Relaxed structures: I-42d MgGeAs2(100) on Fd-3m Si(110)

2 cells of MgGeAs2(100) on 6 of Si(110), with [001] along [001]; the film is strained by −1.9% and −3.1% in the plane and +2.6% along its normal. The learned potential PET-MAD placed the film on the substrate, for up to three pairs of terminations. DFT then relaxed up to 6 Å on each side of the interface, with the rest of the substrate held and the rest of the film rigid, and the same atoms of each slab alone.

The interface (64 As, 32 Ge, 12 H, 32 Mg and 144 Si atoms), relaxed in r2SCAN+rVV10:
284
Lattice="0 10.862 0 -11.5209 0 0 0 0 61.44" pbc="T T F"
H -11.513 2.223 6.832
H -7.673 2.223 6.832
H -3.832 2.223 6.832
H -9.589 4.58 6.832
H -5.749 4.58 6.832
H -1.909 4.58 6.832
H -11.513 7.654 6.832
H -7.673 7.654 6.832
H -3.832 7.654 6.832
H -9.589 10.011 6.832
H -5.749 10.011 6.832
H -1.909 10.011 6.832
Si -9.593 0.02 8.047
Si -5.753 0.02 8.047
Si -1.913 0.02 8.047
Si -11.513 1.355 8.048
Si -7.672 1.355 8.048
Si -3.832 1.355 8.048
Si -9.593 5.451 8.047
Si -5.753 5.451 8.047
Si -1.913 5.451 8.047
Si -11.513 6.786 8.048
Si -7.672 6.786 8.048
Si -3.832 6.786 8.048
Si -11.515 2.723 9.948
Si -7.675 2.723 9.948
Si -3.834 2.723 9.948
Si -9.594 4.077 9.946
Si -5.754 4.077 9.946
Si -1.914 4.077 9.946
Si -11.515 8.154 9.948
Si -7.675 8.154 9.948
Si -3.834 8.154 9.948
Si -9.594 9.508 9.946
Si -5.754 9.508 9.946
Si -1.914 9.508 9.946
Si -9.599 0.004 11.862
Si -5.758 0.004 11.862
Si -1.918 0.004 11.862
Si -11.517 1.359 11.86
Si -7.677 1.359 11.86
Si -3.836 1.359 11.86
Si -9.599 5.435 11.862
Si -5.758 5.435 11.862
Si -1.918 5.435 11.862
Si -11.517 6.79 11.86
Si -7.677 6.79 11.86
Si -3.836 6.79 11.86
Si -7.681 2.716 13.775
Si -3.84 2.716 13.775
Si 0 2.716 13.775
Si -9.601 4.073 13.775
Si -5.76 4.073 13.775
Si -1.92 4.073 13.775
Si -7.681 8.146 13.775
Si -3.84 8.146 13.775
Si 0 8.146 13.775
Si -9.601 9.504 13.775
Si -5.76 9.504 13.775
Si -1.92 9.504 13.775
Si -9.601 0 15.695
Si -5.76 0 15.695
Si -1.92 0 15.695
Si -7.681 1.358 15.695
Si -3.84 1.358 15.695
Si 0 1.358 15.695
Si -9.601 5.431 15.695
Si -5.76 5.431 15.695
Si -1.92 5.431 15.695
Si -7.681 6.789 15.695
Si -3.84 6.789 15.695
Si 0 6.789 15.695
Si -7.681 2.716 17.615
Si -3.84 2.716 17.615
Si 0 2.716 17.615
Si -9.601 4.073 17.615
Si -5.76 4.073 17.615
Si -1.92 4.073 17.615
Si -7.681 8.146 17.615
Si -3.84 8.146 17.615
Si 0 8.146 17.615
Si -9.601 9.504 17.615
Si -5.76 9.504 17.615
Si -1.92 9.504 17.615
Si -9.601 0 19.535
Si -5.76 0 19.535
Si -1.92 0 19.535
Si -7.681 1.358 19.535
Si -3.84 1.358 19.535
Si 0 1.358 19.535
Si -9.601 5.431 19.535
Si -5.76 5.431 19.535
Si -1.92 5.431 19.535
Si -7.681 6.789 19.535
Si -3.84 6.789 19.535
Si 0 6.789 19.535
Si -7.681 2.716 21.456
Si -3.84 2.716 21.456
Si 0 2.716 21.456
Si -9.601 4.073 21.456
Si -5.76 4.073 21.456
Si -1.92 4.073 21.456
Si -7.681 8.146 21.456
Si -3.84 8.146 21.456
Si 0 8.146 21.456
Si -9.601 9.504 21.456
Si -5.76 9.504 21.456
Si -1.92 9.504 21.456
Si -9.601 0 23.376
Si -5.76 0 23.376
Si -1.92 0 23.376
Si -7.681 1.358 23.376
Si -3.84 1.358 23.376
Si 0 1.358 23.376
Si -9.601 5.431 23.376
Si -5.76 5.431 23.376
Si -1.92 5.431 23.376
Si -7.681 6.789 23.376
Si -3.84 6.789 23.376
Si 0 6.789 23.376
Si -3.838 2.775 25.233
Si -1.883 9.43 25.228
Si -11.512 2.731 25.321
Si -7.729 2.766 25.27
Si -5.774 4.09 25.315
Si -1.906 4.113 25.278
Si -7.697 8.091 25.315
Si -3.858 8.143 25.303
Si -9.606 9.488 25.344
Si -5.79 9.47 25.261
Si -9.638 4.138 25.361
Si -11.486 8.082 25.377
Si -1.883 0.033 27.006
Si -3.82 1.335 27.043
Si -5.792 0.068 27.07
Si -7.743 1.359 27.124
Si -1.943 5.47 27.195
Si -11.503 1.388 27.271
Si -5.757 5.354 27.317
Si -7.684 6.735 27.253
Si -3.9 6.804 27.261
Si -9.621 10.832 27.303
Si -9.615 5.388 27.419
Si -0.017 6.827 27.449
Si -3.654 2.534 29.013
Si -3.988 8.469 28.992
Si -2.003 9.703 28.974
Si -5.686 3.752 29.11
Si -1.94 4.162 29.097
Si -7.645 8.076 29.14
Si -6.018 9.763 29.073
Si -7.624 2.458 29.167
Si -0.084 2.781 29.208
Si -9.499 9.488 29.298
Si -9.551 3.92 29.363
Si -0.065 8.393 29.394
Mg -2.698 6.364 30.324
Ge -2.646 0.685 30.364
Ge -6.764 0.73 30.722
As -0.649 1.719 31.255
As -5.871 4.401 31.345
Mg -7.293 6.681 31.309
As -4.96 8.337 31.29
As -8.868 10.495 31.4
As -9.319 4.994 31.503
As -0.776 7.572 31.604
As -3.635 4.827 32.06
As -3.729 10.29 32.157
Mg -10.494 0.873 33.004
Ge -10.791 6.197 33.026
Ge -7.829 8.783 32.995
Mg -5.45 1.137 33.115
Mg -1.896 3.189 33.064
Mg -7.753 3.782 33.166
Ge -1.89 9.149 33.205
Ge -4.679 6.531 33.336
As -9.461 7.637 34.42
As -0.643 4.873 34.575
As -6.702 10.306 34.601
As -0.626 10.597 34.649
As -6.226 5.166 34.733
As -3.29 7.909 34.677
As -3.634 2.2 34.767
As -9.24 2.327 34.779
Ge -7.904 0.88 36.17
Ge -2.143 0.88 36.17
Ge -10.784 3.621 36.17
Ge -5.024 3.621 36.17
Mg -7.901 6.347 36.17
Mg -2.141 6.347 36.17
Mg -10.785 9.021 36.166
Mg -5.025 9.021 36.166
As -6.464 2.251 37.527
As -0.704 2.251 37.527
As -9.467 4.969 37.691
As -3.707 4.969 37.691
As -9.223 10.397 37.692
As -3.463 10.397 37.692
As -6.462 7.685 37.859
As -0.702 7.685 37.859
Mg -10.781 0.916 39.219
Mg -5.021 0.916 39.219
Mg -7.905 3.59 39.215
Mg -2.145 3.59 39.215
Ge -10.784 6.311 39.218
Ge -5.024 6.311 39.218
Ge -7.904 9.052 39.219
Ge -2.144 9.052 39.219
As -9.344 7.682 40.575
As -3.584 7.682 40.575
As -6.343 4.966 40.74
As -0.582 4.966 40.74
As -6.587 10.4 40.74
As -0.827 10.4 40.74
As -9.342 2.254 40.908
As -3.582 2.254 40.908
Ge -7.904 0.88 42.267
Ge -2.143 0.88 42.267
Ge -10.784 3.621 42.267
Ge -5.024 3.621 42.267
Mg -7.901 6.347 42.267
Mg -2.141 6.347 42.267
Mg -10.785 9.021 42.263
Mg -5.025 9.021 42.263
As -6.464 2.251 43.624
As -0.704 2.251 43.624
As -9.467 4.969 43.788
As -3.707 4.969 43.788
As -9.223 10.397 43.789
As -3.463 10.397 43.789
As -6.462 7.685 43.956
As -0.702 7.685 43.956
Mg -10.781 0.916 45.316
Mg -5.021 0.916 45.316
Mg -7.905 3.59 45.312
Mg -2.145 3.59 45.312
Ge -10.784 6.311 45.315
Ge -5.024 6.311 45.315
Ge -7.904 9.052 45.316
Ge -2.144 9.052 45.316
As -9.344 7.682 46.672
As -3.584 7.682 46.672
As -6.343 4.966 46.837
As -0.582 4.966 46.837
As -6.587 10.4 46.837
As -0.827 10.4 46.837
As -9.342 2.254 47.005
As -3.582 2.254 47.005
Ge -7.904 0.88 48.364
Ge -2.143 0.88 48.364
Ge -10.784 3.621 48.365
Ge -5.024 3.621 48.365
Mg -7.901 6.347 48.364
Mg -2.141 6.347 48.364
Mg -10.785 9.021 48.361
Mg -5.025 9.021 48.361
As -6.481 2.258 49.738
As -0.72 2.258 49.738
As -9.408 4.936 49.822
As -3.648 4.936 49.822
As -9.232 10.389 49.943
As -3.471 10.389 49.943
As -6.441 7.676 50.037
As -0.681 7.676 50.037
Ge -10.724 6.275 51.309
Ge -4.964 6.275 51.309
Mg -10.938 0.847 51.488
Mg -5.178 0.847 51.488
Mg -7.989 3.542 51.483
Mg -2.229 3.542 51.483
Ge -7.832 9.046 51.471
Ge -2.072 9.046 51.471
As -9.068 7.3 52.807
As -3.307 7.3 52.807
As -6.023 4.711 52.896
As -0.262 4.711 52.896
As -10.043 2.897 53.032
As -4.283 2.897 53.032
As -6.963 10.622 53.092
As -1.203 10.622 53.092
Mg -10.866 8.987 53.401
Mg -5.105 8.987 53.401
Ge -9.954 4.683 54.576
Ge -4.193 4.683 54.576

The strained slab of I-42d MgGeAs2(100) alone (64 As, 32 Ge and 32 Mg atoms), relaxed in r2SCAN+rVV10:
128
Lattice="0 10.862 0 -11.5209 0 0 0 0 38.4" pbc="T T F"
Ge -6.865 10.561 6.996
Ge -1.089 10.529 7.054
Mg -1.492 5.979 8.036
Mg -8.22 6.711 8.039
As -7.133 1.686 8.316
As -1.299 1.669 8.354
As -3.751 4.835 8.351
As -9.947 4.942 8.395
As -6.158 8.054 8.649
As -8.816 10.725 8.562
As -3.069 10.787 8.554
As -0.386 8.154 8.732
Mg -5.084 1.155 9.934
Mg -8.061 3.726 9.934
Ge -4.78 6.337 9.947
Mg -10.832 1.012 10.003
Mg -2.197 3.621 10.058
Ge -10.669 6.488 10.13
Ge -7.722 9.185 10.17
Ge -2.081 9.178 10.162
As -3.522 7.758 11.437
As -6.277 5.033 11.451
As -9.2 7.82 11.486
As -0.544 5.045 11.559
As -0.734 10.485 11.648
As -6.421 10.558 11.633
As -9.314 2.319 11.724
As -3.563 2.295 11.759
Ge -7.847 0.955 13.108
Ge -2.087 0.955 13.108
Ge -10.728 3.697 13.109
Ge -4.967 3.697 13.109
Mg -7.844 6.422 13.109
Mg -2.084 6.422 13.109
Mg -10.728 9.097 13.105
Mg -4.968 9.097 13.105
As -6.407 2.326 14.465
As -0.647 2.326 14.465
As -9.411 5.045 14.63
As -3.65 5.045 14.63
As -9.166 10.473 14.63
As -3.406 10.473 14.63
As -6.405 7.761 14.798
As -0.645 7.761 14.798
Mg -10.725 0.991 16.157
Mg -4.964 0.991 16.157
Mg -7.848 3.665 16.153
Mg -2.088 3.665 16.153
Ge -10.727 6.386 16.157
Ge -4.967 6.386 16.157
Ge -7.847 9.128 16.158
Ge -2.087 9.128 16.158
As -9.287 7.757 17.514
As -3.527 7.757 17.514
As -6.286 5.042 17.679
As -0.525 5.042 17.679
As -6.53 10.476 17.678
As -0.77 10.476 17.678
As -9.285 2.33 17.846
As -3.525 2.33 17.846
Ge -7.847 0.955 19.206
Ge -2.087 0.955 19.206
Ge -10.728 3.697 19.206
Ge -4.967 3.697 19.206
Mg -7.844 6.422 19.206
Mg -2.084 6.422 19.206
Mg -10.728 9.097 19.202
Mg -4.968 9.097 19.202
As -6.407 2.326 20.562
As -0.647 2.326 20.562
As -9.411 5.045 20.727
As -3.65 5.045 20.727
As -9.166 10.473 20.727
As -3.406 10.473 20.727
As -6.405 7.761 20.895
As -0.645 7.761 20.895
Mg -10.725 0.991 22.254
Mg -4.964 0.991 22.254
Mg -7.848 3.665 22.25
Mg -2.088 3.665 22.25
Ge -10.727 6.386 22.254
Ge -4.967 6.386 22.254
Ge -7.847 9.128 22.255
Ge -2.087 9.128 22.255
As -9.287 7.757 23.611
As -3.527 7.757 23.611
As -6.286 5.042 23.776
As -0.525 5.042 23.776
As -6.53 10.476 23.776
As -0.77 10.476 23.776
As -9.285 2.33 23.944
As -3.525 2.33 23.944
Ge -7.847 0.955 25.302
Ge -2.087 0.955 25.302
Ge -10.728 3.697 25.303
Ge -4.967 3.697 25.303
Mg -7.844 6.422 25.303
Mg -2.084 6.422 25.303
Mg -10.728 9.097 25.299
Mg -4.968 9.097 25.299
As -6.424 2.333 26.677
As -0.663 2.333 26.677
As -9.351 5.012 26.76
As -3.591 5.012 26.76
As -9.175 10.464 26.881
As -3.414 10.464 26.881
As -6.384 7.751 26.976
As -0.624 7.751 26.976
Ge -10.667 6.351 28.248
Ge -4.907 6.351 28.248
Mg -10.882 0.923 28.426
Mg -5.121 0.923 28.426
Mg -7.932 3.617 28.421
Mg -2.172 3.617 28.421
Ge -7.775 9.121 28.41
Ge -2.015 9.121 28.41
As -9.011 7.376 29.746
As -3.251 7.376 29.746
As -5.966 4.786 29.834
As -0.205 4.786 29.834
As -9.987 2.973 29.971
As -4.226 2.973 29.971
As -6.907 10.697 30.031
As -1.146 10.697 30.031
Mg -10.809 9.063 30.339
Mg -5.048 9.063 30.339
Ge -9.897 4.758 31.514
Ge -4.136 4.758 31.514

The interface (64 As, 32 Ge, 12 H, 32 Mg and 144 Si atoms), relaxed in r2SCAN+rVV10:
284
Lattice="0 10.862 0 -11.5209 0 0 0 0 61.44" pbc="T T F"
H -11.513 2.223 6.751
H -7.673 2.223 6.751
H -3.832 2.223 6.751
H -9.589 4.58 6.751
H -5.749 4.58 6.751
H -1.909 4.58 6.751
H -11.513 7.654 6.751
H -7.673 7.654 6.751
H -3.832 7.654 6.751
H -9.589 10.011 6.751
H -5.749 10.011 6.751
H -1.909 10.011 6.751
Si -9.593 0.02 7.967
Si -5.753 0.02 7.967
Si -1.913 0.02 7.967
Si -11.513 1.355 7.968
Si -7.672 1.355 7.968
Si -3.832 1.355 7.968
Si -9.593 5.451 7.967
Si -5.753 5.451 7.967
Si -1.913 5.451 7.967
Si -11.513 6.786 7.968
Si -7.672 6.786 7.968
Si -3.832 6.786 7.968
Si -11.515 2.723 9.867
Si -7.675 2.723 9.867
Si -3.834 2.723 9.867
Si -9.594 4.077 9.866
Si -5.754 4.077 9.866
Si -1.914 4.077 9.866
Si -11.515 8.154 9.867
Si -7.675 8.154 9.867
Si -3.834 8.154 9.867
Si -9.594 9.508 9.866
Si -5.754 9.508 9.866
Si -1.914 9.508 9.866
Si -9.599 0.004 11.781
Si -5.758 0.004 11.781
Si -1.918 0.004 11.781
Si -11.517 1.359 11.78
Si -7.677 1.359 11.78
Si -3.836 1.359 11.78
Si -9.599 5.435 11.781
Si -5.758 5.435 11.781
Si -1.918 5.435 11.781
Si -11.517 6.79 11.78
Si -7.677 6.79 11.78
Si -3.836 6.79 11.78
Si -7.681 2.716 13.694
Si -3.84 2.716 13.694
Si 0 2.716 13.694
Si -9.601 4.073 13.694
Si -5.76 4.073 13.694
Si -1.92 4.073 13.694
Si -7.681 8.146 13.694
Si -3.84 8.146 13.694
Si 0 8.146 13.694
Si -9.601 9.504 13.694
Si -5.76 9.504 13.694
Si -1.92 9.504 13.694
Si -9.601 0 15.615
Si -5.76 0 15.615
Si -1.92 0 15.615
Si -7.681 1.358 15.615
Si -3.84 1.358 15.615
Si 0 1.358 15.615
Si -9.601 5.431 15.615
Si -5.76 5.431 15.615
Si -1.92 5.431 15.615
Si -7.681 6.789 15.615
Si -3.84 6.789 15.615
Si 0 6.789 15.615
Si -7.681 2.716 17.535
Si -3.84 2.716 17.535
Si 0 2.716 17.535
Si -9.601 4.073 17.535
Si -5.76 4.073 17.535
Si -1.92 4.073 17.535
Si -7.681 8.146 17.535
Si -3.84 8.146 17.535
Si 0 8.146 17.535
Si -9.601 9.504 17.535
Si -5.76 9.504 17.535
Si -1.92 9.504 17.535
Si -9.601 0 19.455
Si -5.76 0 19.455
Si -1.92 0 19.455
Si -7.681 1.358 19.455
Si -3.84 1.358 19.455
Si 0 1.358 19.455
Si -9.601 5.431 19.455
Si -5.76 5.431 19.455
Si -1.92 5.431 19.455
Si -7.681 6.789 19.455
Si -3.84 6.789 19.455
Si 0 6.789 19.455
Si -7.681 2.716 21.375
Si -3.84 2.716 21.375
Si 0 2.716 21.375
Si -9.601 4.073 21.375
Si -5.76 4.073 21.375
Si -1.92 4.073 21.375
Si -7.681 8.146 21.375
Si -3.84 8.146 21.375
Si 0 8.146 21.375
Si -9.601 9.504 21.375
Si -5.76 9.504 21.375
Si -1.92 9.504 21.375
Si -9.601 0 23.295
Si -5.76 0 23.295
Si -1.92 0 23.295
Si -7.681 1.358 23.295
Si -3.84 1.358 23.295
Si 0 1.358 23.295
Si -9.601 5.431 23.295
Si -5.76 5.431 23.295
Si -1.92 5.431 23.295
Si -7.681 6.789 23.295
Si -3.84 6.789 23.295
Si 0 6.789 23.295
Si -11.515 2.738 25.192
Si -3.793 2.749 25.17
Si -7.689 2.769 25.2
Si -5.726 4.083 25.224
Si -3.838 8.141 25.209
Si -5.804 9.448 25.153
Si -9.605 9.488 25.22
Si -1.913 9.47 25.207
Si -9.598 4.126 25.252
Si -1.899 4.125 25.281
Si -7.709 8.091 25.259
Si -0.01 8.102 25.256
Si -5.862 0.127 26.876
Si -3.876 1.322 27.006
Si -9.558 0.043 27.096
Si -0.016 1.314 27.054
Si -3.779 6.793 27.148
Si -1.968 10.796 27.142
Si -7.728 1.524 27.174
Si -9.64 5.41 27.245
Si -5.692 5.394 27.183
Si -7.61 6.698 27.199
Si -0.009 6.814 27.242
Si -1.914 5.366 27.335
Si -3.793 8.532 28.735
Si -5.702 9.825 28.837
Si -4.07 2.574 28.936
Si -0.073 2.645 28.946
Si -9.396 9.364 28.852
Si -7.749 2.88 29.129
Si -7.398 8.159 29.06
Si -9.742 4.119 29.228
Si -5.773 4.188 29.183
Si -1.286 9.824 29.248
Si -2.069 3.895 29.282
Si -11.252 8.017 29.254
As -5.306 0.86 30.288
As -0.69 0.937 30.537
As -2.79 8.78 30.819
As -8.715 10.277 30.887
Mg -10.568 5.596 31.287
Mg -7.533 1.911 31.553
Mg -4.818 5.029 31.556
Ge -7.575 8.177 31.58
Mg -1.914 2.961 31.801
Ge -1.24 7.152 31.909
Ge -4.271 10.503 32.031
Ge -10.712 10.682 32.123
As -8.837 6.603 33.02
As -6.01 9.255 33.126
As -3.232 6.382 33.191
As -6.252 3.659 33.312
As -0.471 9.055 33.298
As -9.29 1.278 33.372
As -3.178 1.317 33.389
As -0.215 4.105 33.394
Ge -7.602 5.187 34.688
Ge -4.746 2.489 34.804
Ge -1.868 5.195 34.786
Mg -10.341 7.817 34.799
Mg -4.653 7.832 34.801
Mg -7.613 10.634 34.754
Ge -10.56 2.592 34.856
Mg -1.798 10.579 34.854
As -9.056 3.855 36.148
As -3.296 3.855 36.148
As -6.055 1.139 36.313
As -0.294 1.139 36.313
As -6.299 6.574 36.312
As -0.539 6.574 36.312
As -9.054 9.289 36.48
As -3.294 9.289 36.48
Mg -7.613 2.52 37.84
Mg -1.853 2.52 37.84
Mg -10.497 5.194 37.836
Mg -4.737 5.194 37.836
Ge -7.616 7.915 37.839
Ge -1.855 7.915 37.839
Ge -10.496 10.656 37.84
Ge -4.736 10.656 37.84
As -6.176 9.286 39.196
As -0.415 9.286 39.196
As -9.18 1.143 39.361
As -3.419 1.143 39.361
As -8.935 6.57 39.361
As -3.175 6.57 39.361
As -6.174 3.858 39.529
As -0.414 3.858 39.529
Ge -10.496 2.484 40.888
Ge -4.736 2.484 40.888
Ge -7.616 5.225 40.889
Ge -1.856 5.225 40.889
Mg -10.493 7.951 40.888
Mg -4.733 7.951 40.888
Mg -7.617 10.625 40.884
Mg -1.857 10.625 40.884
As -9.056 3.855 42.245
As -3.296 3.855 42.245
As -6.055 1.139 42.41
As -0.294 1.139 42.41
As -6.299 6.574 42.409
As -0.539 6.574 42.409
As -9.054 9.289 42.577
As -3.294 9.289 42.577
Mg -7.613 2.52 43.937
Mg -1.853 2.52 43.937
Mg -10.497 5.194 43.933
Mg -4.737 5.194 43.933
Ge -7.616 7.915 43.936
Ge -1.855 7.915 43.936
Ge -10.496 10.656 43.937
Ge -4.736 10.656 43.937
As -6.176 9.286 45.293
As -0.415 9.286 45.293
As -9.18 1.143 45.458
As -3.419 1.143 45.458
As -8.935 6.57 45.459
As -3.175 6.57 45.459
As -6.174 3.858 45.626
As -0.414 3.858 45.626
Ge -10.496 2.484 46.985
Ge -4.736 2.484 46.985
Ge -7.616 5.225 46.986
Ge -1.856 5.225 46.986
Mg -10.493 7.951 46.985
Mg -4.733 7.951 46.985
Mg -7.617 10.625 46.981
Mg -1.857 10.625 46.981
As -9.056 3.855 48.342
As -3.296 3.855 48.342
As -6.055 1.139 48.507
As -0.294 1.139 48.507
As -6.299 6.574 48.506
As -0.539 6.574 48.506
As -9.054 9.289 48.675
As -3.294 9.289 48.675
Mg -7.764 2.408 49.94
Mg -2.004 2.408 49.94
Ge -7.624 7.931 50.038
Ge -1.863 7.931 50.038
Mg -10.436 5.239 50.067
Mg -4.676 5.239 50.067
Ge -10.45 10.659 50.062
Ge -4.69 10.659 50.062
As -6.168 9.299 51.444
As -0.408 9.299 51.444
As -6.331 3.792 51.463
As -0.57 3.792 51.463
As -9.308 1.219 51.666
As -3.547 1.219 51.666
As -8.816 6.634 51.674
As -3.056 6.634 51.674
Mg -7.07 0.536 52.69
Mg -1.31 0.536 52.69
Mg -10.902 7.382 52.889
Mg -5.142 7.382 52.889
Ge -10.964 2.388 53.084
Ge -5.203 2.388 53.084
Ge -7.659 4.982 53.08
Ge -1.899 4.982 53.08
As -9.728 4.05 54.47
As -3.967 4.05 54.47
As -5.834 5.673 54.711
As -0.073 5.673 54.711

The strained slab of I-42d MgGeAs2(100) alone (64 As, 32 Ge and 32 Mg atoms), relaxed in r2SCAN+rVV10:
128
Lattice="0 10.862 0 -11.5209 0 0 0 0 38.4" pbc="T T F"
As -6.507 0.221 6.923
As -0.745 0.22 6.924
As -8.398 9.487 7.168
As -2.639 9.489 7.17
Ge -7.16 7.773 8.526
Ge -1.4 7.774 8.527
Ge -10.454 10.409 8.558
Ge -4.695 10.409 8.558
Mg -7.225 1.94 8.713
Mg -1.464 1.94 8.713
Mg -11.023 5.945 8.907
Mg -5.263 5.945 8.907
As -9.265 1.158 9.98
As -3.505 1.158 9.979
As -8.809 6.616 9.968
As -3.049 6.616 9.968
As -6.023 9.173 10.137
As -0.262 9.174 10.137
As -6.167 3.844 10.16
As -0.406 3.845 10.16
Mg -7.648 10.621 11.542
Mg -1.888 10.622 11.542
Ge -10.477 2.486 11.576
Ge -4.716 2.486 11.576
Ge -7.65 5.19 11.55
Ge -1.889 5.19 11.55
Mg -10.335 7.815 11.675
Mg -4.574 7.814 11.675
As -9.052 3.836 12.939
As -3.292 3.836 12.939
As -6.051 1.121 13.104
As -0.29 1.121 13.104
As -6.295 6.555 13.103
As -0.535 6.555 13.103
As -9.05 9.271 13.272
As -3.29 9.271 13.272
Mg -7.609 2.501 14.631
Mg -1.849 2.501 14.631
Mg -10.493 5.176 14.627
Mg -4.733 5.176 14.627
Ge -7.612 7.896 14.63
Ge -1.851 7.896 14.63
Ge -10.492 10.638 14.631
Ge -4.732 10.638 14.631
As -6.172 9.267 15.987
As -0.411 9.267 15.987
As -9.175 1.124 16.152
As -3.415 1.124 16.152
As -8.931 6.552 16.152
As -3.17 6.552 16.152
As -6.17 3.84 16.32
As -0.409 3.84 16.32
Ge -10.492 2.465 17.679
Ge -4.731 2.465 17.679
Ge -7.612 5.207 17.68
Ge -1.852 5.207 17.68
Mg -10.489 7.932 17.679
Mg -4.729 7.932 17.679
Mg -7.613 10.607 17.675
Mg -1.852 10.607 17.675
As -9.052 3.836 19.036
As -3.292 3.836 19.036
As -6.051 1.121 19.201
As -0.29 1.121 19.201
As -6.295 6.555 19.201
As -0.535 6.555 19.201
As -9.05 9.271 19.369
As -3.29 9.271 19.369
Mg -7.609 2.501 20.728
Mg -1.849 2.501 20.728
Mg -10.493 5.176 20.724
Mg -4.733 5.176 20.724
Ge -7.612 7.896 20.727
Ge -1.851 7.896 20.727
Ge -10.492 10.638 20.728
Ge -4.732 10.638 20.728
As -6.172 9.267 22.084
As -0.411 9.267 22.084
As -9.175 1.124 22.249
As -3.415 1.124 22.249
As -8.931 6.552 22.25
As -3.17 6.552 22.25
As -6.17 3.84 22.417
As -0.409 3.84 22.417
Ge -10.492 2.465 23.776
Ge -4.731 2.465 23.776
Ge -7.612 5.207 23.777
Ge -1.852 5.207 23.777
Mg -10.489 7.932 23.776
Mg -4.729 7.932 23.776
Mg -7.613 10.607 23.773
Mg -1.852 10.607 23.773
As -9.052 3.836 25.133
As -3.292 3.836 25.133
As -6.051 1.121 25.298
As -0.29 1.121 25.298
As -6.295 6.555 25.297
As -0.535 6.555 25.297
As -9.05 9.271 25.466
As -3.29 9.271 25.466
Mg -7.76 2.39 26.731
Mg -2 2.39 26.731
Ge -7.619 7.913 26.83
Ge -1.859 7.913 26.83
Mg -10.432 5.221 26.858
Mg -4.672 5.221 26.858
Ge -10.446 10.64 26.853
Ge -4.686 10.64 26.853
As -6.164 9.281 28.235
As -0.404 9.281 28.235
As -6.327 3.774 28.254
As -0.566 3.774 28.254
As -9.304 1.2 28.457
As -3.543 1.2 28.457
As -8.812 6.616 28.465
As -3.052 6.616 28.465
Mg -7.066 0.518 29.481
Mg -1.305 0.518 29.481
Mg -10.898 7.363 29.68
Mg -5.138 7.363 29.68
Ge -10.959 2.369 29.875
Ge -5.199 2.369 29.875
Ge -7.655 4.963 29.871
Ge -1.895 4.963 29.871
As -9.723 4.032 31.261
As -3.963 4.032 31.261
As -5.83 5.655 31.502
As -0.069 5.655 31.502
